Relaxed structures: P63/mmc BN(0001) on Cmce P(010)

8 cells of BN(0001) on 3 of P(010), with [1-100] along [001]; the film is strained by +3.5% and −1.5% in the plane and +0.7% along its normal. The learned potential PET-MAD placed the film on the substrate, for up to three pairs of terminations. DFT then relaxed up to 6 Å on each side of the interface, with the rest of the substrate held and the rest of the film rigid, and the same atoms of each slab alone.

The strained slab of P63/mmc BN(0001) alone (48 B and 48 N atoms), relaxed in r2SCAN+rVV10:
96
Lattice="0 4.4837 0 -9.8614 0 0 0 0 30.24" pbc="T T F"
B -8.016 0.503 6.763
B -5.55 0.502 6.763
B -3.084 0.502 6.763
B -0.619 0.503 6.763
N -9.249 1.262 6.763
N -6.783 1.261 6.763
N -4.318 1.26 6.763
N -1.852 1.261 6.763
B -9.248 2.745 6.763
B -6.783 2.744 6.763
B -4.317 2.744 6.763
B -1.852 2.744 6.763
N -8.016 3.504 6.763
N -5.551 3.502 6.763
N -3.085 3.503 6.763
N -0.62 3.503 6.763
N -8.019 0.462 10.119
N -5.553 0.461 10.119
N -3.088 0.462 10.119
N -0.623 0.462 10.119
B -9.251 1.221 10.118
B -6.786 1.22 10.118
B -4.321 1.22 10.118
B -1.855 1.221 10.118
N -9.252 2.704 10.119
N -6.786 2.703 10.119
N -4.321 2.703 10.119
N -1.855 2.704 10.119
B -8.018 3.462 10.118
B -5.553 3.462 10.118
B -3.088 3.462 10.118
B -0.623 3.463 10.118
B -8.029 0.483 13.498
B -5.564 0.483 13.498
B -3.098 0.483 13.498
B -0.633 0.483 13.498
N -9.261 1.242 13.498
N -6.796 1.242 13.498
N -4.331 1.242 13.498
N -1.865 1.242 13.498
B -9.261 2.725 13.498
B -6.796 2.725 13.498
B -4.331 2.725 13.498
B -1.865 2.725 13.498
N -8.029 3.484 13.498
N -5.564 3.484 13.498
N -3.098 3.484 13.498
N -0.633 3.484 13.498
N -8.024 0.476 16.756
N -5.559 0.476 16.756
N -3.093 0.476 16.756
N -0.628 0.476 16.756
B -9.256 1.235 16.755
B -6.791 1.235 16.755
B -4.326 1.235 16.755
B -1.86 1.235 16.755
N -9.257 2.718 16.756
N -6.791 2.718 16.756
N -4.326 2.718 16.756
N -1.86 2.718 16.756
B -8.024 3.477 16.755
B -5.558 3.477 16.755
B -3.093 3.477 16.755
B -0.628 3.477 16.755
B -8.026 0.497 20.144
B -5.561 0.497 20.144
B -3.095 0.497 20.144
B -0.63 0.497 20.144
N -9.26 1.255 20.144
N -6.794 1.255 20.144
N -4.329 1.255 20.144
N -1.863 1.255 20.144
B -9.259 2.738 20.144
B -6.793 2.738 20.144
B -4.328 2.738 20.144
B -1.863 2.738 20.144
N -8.027 3.497 20.144
N -5.561 3.497 20.144
N -3.096 3.497 20.144
N -0.631 3.497 20.144
N -8.014 0.454 23.478
N -5.548 0.454 23.478
N -3.083 0.454 23.478
N -0.618 0.454 23.478
B -9.246 1.212 23.476
B -6.781 1.212 23.476
B -4.315 1.212 23.476
B -1.85 1.212 23.476
N -9.246 2.696 23.478
N -6.781 2.696 23.478
N -4.316 2.696 23.478
N -1.85 2.696 23.478
B -8.013 3.454 23.476
B -5.548 3.454 23.476
B -3.083 3.454 23.476
B -0.617 3.454 23.476
